Relaxed structures from a DFT study of Mo(PF3)2 adsorbed on Mo/N-terminated β-Mo2N(001)

They can include metastable forms and reference structures, such as a clean host or a free molecule. Learned potentials proposed many of the starting structures, and made any amorphous part.

A slab (F6Mo73N36P2), relaxed in rev-vdW-DF2 with the first 72 atoms held:
117
Lattice="12.0037 0 0 -3.0009 9.0027 0 0 0 27.5" pbc="T T F"
Mo 1.511 1.5 6
Mo 7.512 1.5 6
Mo -1.49 4.501 6
Mo 4.511 4.501 6
Mo 1.51 7.502 6
Mo 7.512 7.502 6
N 0.01 0 6.094
N 6.012 0 6.094
N 3.011 3.001 6.094
N 9.013 3.001 6.094
N 0.01 6.002 6.094
N 6.012 6.002 6.094
Mo 4.511 1.5 6.189
Mo 10.513 1.5 6.189
Mo 1.511 4.501 6.189
Mo 7.512 4.501 6.189
Mo -1.49 7.502 6.189
Mo 4.511 7.502 6.189
Mo 3.011 0 7.997
Mo 9.013 0 7.997
Mo 0.01 3.001 7.997
Mo 6.012 3.001 7.997
Mo 3.011 6.002 7.997
Mo 9.013 6.002 7.997
N 1.511 1.5 8.091
N 7.512 1.5 8.091
N -1.49 4.501 8.091
N 4.511 4.501 8.091
N 1.51 7.502 8.091
N 7.512 7.502 8.091
Mo 0.01 0 8.185
Mo 6.012 0 8.185
Mo 3.011 3.001 8.185
Mo 9.013 3.001 8.185
Mo 0.01 6.002 8.185
Mo 6.012 6.002 8.185
Mo 4.511 1.5 9.993
Mo 10.513 1.5 9.993
Mo 1.511 4.501 9.993
Mo 7.512 4.501 9.993
Mo -1.49 7.502 9.993
Mo 4.511 7.502 9.993
N 3.011 0 10.088
N 9.013 0 10.088
N 0.01 3.001 10.088
N 6.012 3.001 10.088
N 3.011 6.002 10.088
N 9.013 6.002 10.088
Mo 1.511 1.5 10.182
Mo 7.512 1.5 10.182
Mo -1.49 4.501 10.182
Mo 4.511 4.501 10.182
Mo 1.51 7.502 10.182
Mo 7.512 7.502 10.182
Mo 0.01 0 11.99
Mo 6.012 0 11.99
Mo 3.011 3.001 11.99
Mo 9.013 3.001 11.99
Mo 0.01 6.002 11.99
Mo 6.012 6.002 11.99
N 4.511 1.5 12.084
N 10.513 1.5 12.084
N 1.511 4.501 12.084
N 7.512 4.501 12.084
N -1.49 7.502 12.084
N 4.511 7.502 12.084
Mo 3.011 0 12.178
Mo 9.013 0 12.178
Mo 0.01 3.001 12.178
Mo 6.012 3.001 12.178
Mo 3.011 6.002 12.178
Mo 9.013 6.002 12.178
N 2.997 3.013 14.029
Mo 4.545 4.468 13.995
Mo 1.536 7.475 14.014
N 0 0.002 14.071
N 5.999 0.003 14.07
N 9.017 2.978 14.05
N 0.003 6.011 14.067
N 6.003 5.997 14.091
Mo 1.493 1.546 14.173
Mo 7.512 1.46 14.176
Mo 1.438 4.449 14.232
Mo -1.47 4.494 14.15
Mo 7.512 4.482 14.249
Mo 7.469 7.497 14.204
Mo 4.548 7.558 14.219
Mo 4.521 1.542 14.255
Mo 10.535 1.515 14.258
Mo -1.513 7.479 14.265
Mo -0.011 3.022 15.997
Mo 5.985 3.028 15.955
Mo 8.997 3.02 16.032
Mo 9.022 6.009 15.964
Mo -0.023 8.999 15.964
Mo 6.126 0.078 16.107
Mo 2.959 2.975 16.051
N 4.513 4.47 16.099
Mo -0.011 5.937 16.132
Mo 3.052 6.024 16.066
N 1.463 7.581 16.065
Mo 5.959 8.946 16.059
Mo -2.945 8.991 16.056
Mo 6.066 6.102 16.176
N 1.47 1.518 16.329
N 10.471 4.501 16.328
N 7.544 1.61 16.355
N 7.604 7.55 16.352
P 4.401 7.513 17.466
F 6.549 5.327 17.913
Mo 1.577 6.907 18.016
F 2.628 3.545 18.244
F 0.273 3.474 18.299
P 1.405 4.697 18.536
F 4.604 7.398 19.073
F 1.599 7.574 19.789
F 1.447 4.413 20.096

A slab (F6Mo73N36P2), relaxed in rev-vdW-DF2 with the first 72 atoms held:
117
Lattice="12.0037 0 0 -3.0009 9.0027 0 0 0 27.5" pbc="T T F"
Mo 1.511 1.5 6
Mo 7.512 1.5 6
Mo -1.49 4.501 6
Mo 4.511 4.501 6
Mo 1.51 7.502 6
Mo 7.512 7.502 6
N 0.01 0 6.094
N 6.012 0 6.094
N 3.011 3.001 6.094
N 9.013 3.001 6.094
N 0.01 6.002 6.094
N 6.012 6.002 6.094
Mo 4.511 1.5 6.189
Mo 10.513 1.5 6.189
Mo 1.511 4.501 6.189
Mo 7.512 4.501 6.189
Mo -1.49 7.502 6.189
Mo 4.511 7.502 6.189
Mo 3.011 0 7.997
Mo 9.013 0 7.997
Mo 0.01 3.001 7.997
Mo 6.012 3.001 7.997
Mo 3.011 6.002 7.997
Mo 9.013 6.002 7.997
N 1.511 1.5 8.091
N 7.512 1.5 8.091
N -1.49 4.501 8.091
N 4.511 4.501 8.091
N 1.51 7.502 8.091
N 7.512 7.502 8.091
Mo 0.01 0 8.185
Mo 6.012 0 8.185
Mo 3.011 3.001 8.185
Mo 9.013 3.001 8.185
Mo 0.01 6.002 8.185
Mo 6.012 6.002 8.185
Mo 4.511 1.5 9.993
Mo 10.513 1.5 9.993
Mo 1.511 4.501 9.993
Mo 7.512 4.501 9.993
Mo -1.49 7.502 9.993
Mo 4.511 7.502 9.993
N 3.011 0 10.088
N 9.013 0 10.088
N 0.01 3.001 10.088
N 6.012 3.001 10.088
N 3.011 6.002 10.088
N 9.013 6.002 10.088
Mo 1.511 1.5 10.182
Mo 7.512 1.5 10.182
Mo -1.49 4.501 10.182
Mo 4.511 4.501 10.182
Mo 1.51 7.502 10.182
Mo 7.512 7.502 10.182
Mo 0.01 0 11.99
Mo 6.012 0 11.99
Mo 3.011 3.001 11.99
Mo 9.013 3.001 11.99
Mo 0.01 6.002 11.99
Mo 6.012 6.002 11.99
N 4.511 1.5 12.084
N 10.513 1.5 12.084
N 1.511 4.501 12.084
N 7.512 4.501 12.084
N -1.49 7.502 12.084
N 4.511 7.502 12.084
Mo 3.011 0 12.178
Mo 9.013 0 12.178
Mo 0.01 3.001 12.178
Mo 6.012 3.001 12.178
Mo 3.011 6.002 12.178
Mo 9.013 6.002 12.178
N 9.009 3.002 14.024
Mo -1.426 4.44 13.994
N 0.019 5.998 14.023
N 5.993 0.015 14.069
N 3.013 3.001 14.07
N 6.017 6.008 14.064
Mo 7.546 7.474 14.131
N -2.983 8.987 14.066
Mo 1.522 1.457 14.182
Mo 7.473 1.557 14.168
Mo 4.539 4.501 14.184
Mo 7.457 4.463 14.242
Mo -1.436 7.548 14.246
Mo 1.487 7.508 14.174
Mo 4.499 1.513 14.284
Mo 10.512 1.514 14.26
Mo 1.505 4.501 14.267
Mo 4.497 7.514 14.26
Mo 8.931 0.067 15.952
Mo 0.012 2.969 15.96
Mo 5.999 3.063 16.02
Mo 9.096 5.924 15.994
Mo 3.035 6.026 15.974
Mo -0.024 8.99 16.019
Mo -0.01 0.061 16.091
Mo 2.969 3.047 16.058
Mo 8.983 2.99 16.053
N -1.432 4.442 16.142
Mo 0.025 6.03 16.057
Mo 5.949 6.028 16.091
Mo 3.026 8.988 16.059
N 7.441 1.554 16.323
N 1.528 7.51 16.317
N 7.34 7.679 16.255
N 1.53 1.52 16.354
N 4.462 4.516 16.361
Mo 8.239 6.779 17.93
F 8.841 3.39 18.328
F 6.501 3.632 18.349
F -0.374 6.172 18.324
F -0.595 8.511 18.32
P 7.784 4.667 18.714
P -1.65 7.238 18.7
F -1.226 7.311 20.236
F 7.733 4.247 20.252

A slab (F6Mo73N36P2), relaxed in rev-vdW-DF2 with the first 72 atoms held:
117
Lattice="12.0037 0 0 -3.0009 9.0027 0 0 0 27.5" pbc="T T F"
Mo 1.511 1.5 6
Mo 7.512 1.5 6
Mo -1.49 4.501 6
Mo 4.511 4.501 6
Mo 1.51 7.502 6
Mo 7.512 7.502 6
N 0.01 0 6.094
N 6.012 0 6.094
N 3.011 3.001 6.094
N 9.013 3.001 6.094
N 0.01 6.002 6.094
N 6.012 6.002 6.094
Mo 4.511 1.5 6.189
Mo 10.513 1.5 6.189
Mo 1.511 4.501 6.189
Mo 7.512 4.501 6.189
Mo -1.49 7.502 6.189
Mo 4.511 7.502 6.189
Mo 3.011 0 7.997
Mo 9.013 0 7.997
Mo 0.01 3.001 7.997
Mo 6.012 3.001 7.997
Mo 3.011 6.002 7.997
Mo 9.013 6.002 7.997
N 1.511 1.5 8.091
N 7.512 1.5 8.091
N -1.49 4.501 8.091
N 4.511 4.501 8.091
N 1.51 7.502 8.091
N 7.512 7.502 8.091
Mo 0.01 0 8.185
Mo 6.012 0 8.185
Mo 3.011 3.001 8.185
Mo 9.013 3.001 8.185
Mo 0.01 6.002 8.185
Mo 6.012 6.002 8.185
Mo 4.511 1.5 9.993
Mo 10.513 1.5 9.993
Mo 1.511 4.501 9.993
Mo 7.512 4.501 9.993
Mo -1.49 7.502 9.993
Mo 4.511 7.502 9.993
N 3.011 0 10.088
N 9.013 0 10.088
N 0.01 3.001 10.088
N 6.012 3.001 10.088
N 3.011 6.002 10.088
N 9.013 6.002 10.088
Mo 1.511 1.5 10.182
Mo 7.512 1.5 10.182
Mo -1.49 4.501 10.182
Mo 4.511 4.501 10.182
Mo 1.51 7.502 10.182
Mo 7.512 7.502 10.182
Mo 0.01 0 11.99
Mo 6.012 0 11.99
Mo 3.011 3.001 11.99
Mo 9.013 3.001 11.99
Mo 0.01 6.002 11.99
Mo 6.012 6.002 11.99
N 4.511 1.5 12.084
N 10.513 1.5 12.084
N 1.511 4.501 12.084
N 7.512 4.501 12.084
N -1.49 7.502 12.084
N 4.511 7.502 12.084
Mo 3.011 0 12.178
Mo 9.013 0 12.178
Mo 0.01 3.001 12.178
Mo 6.012 3.001 12.178
Mo 3.011 6.002 12.178
Mo 9.013 6.002 12.178
N 3.008 2.995 14.032
N 0.009 6.011 14.04
N 3.025 8.999 14.039
N 8.999 8.993 14.049
Mo 1.494 1.479 14.069
Mo 7.513 1.483 14.138
N 9.018 3.007 14.058
N 6.005 5.992 14.055
Mo 1.506 7.507 14.126
Mo 7.511 7.502 14.146
Mo -1.478 4.504 14.166
Mo 4.509 4.487 14.21
Mo 4.503 1.496 14.262
Mo 10.489 1.494 14.261
Mo 1.522 4.5 14.262
Mo 7.526 4.528 14.253
Mo -1.472 7.492 14.274
Mo 4.523 7.525 14.272
Mo 9.027 0.032 15.965
Mo -0.007 2.989 15.969
Mo 5.978 3.041 16.013
Mo 8.955 3.026 16.046
Mo 3.042 5.975 16.003
Mo 9.033 6.008 15.963
Mo 0.016 8.99 15.965
Mo 8.981 8.964 16.039
Mo 5.998 0.056 16.072
Mo 2.878 2.865 16.137
Mo 0.062 5.934 16.078
Mo 6.11 6.103 16.052
N 1.438 1.426 16.216
N 1.519 7.499 16.245
N 7.52 1.503 16.298
N 10.491 4.496 16.305
N 4.693 4.688 16.37
N 7.551 7.542 16.361
Mo 3.825 3.8 18.022
F 3.202 0.383 18.323
F 5.546 0.591 18.271
F 0.406 3.184 18.323
F 0.608 5.531 18.26
P 4.245 1.648 18.71
P 1.675 4.227 18.704
F 4.375 1.165 20.228
F 1.188 4.367 20.221
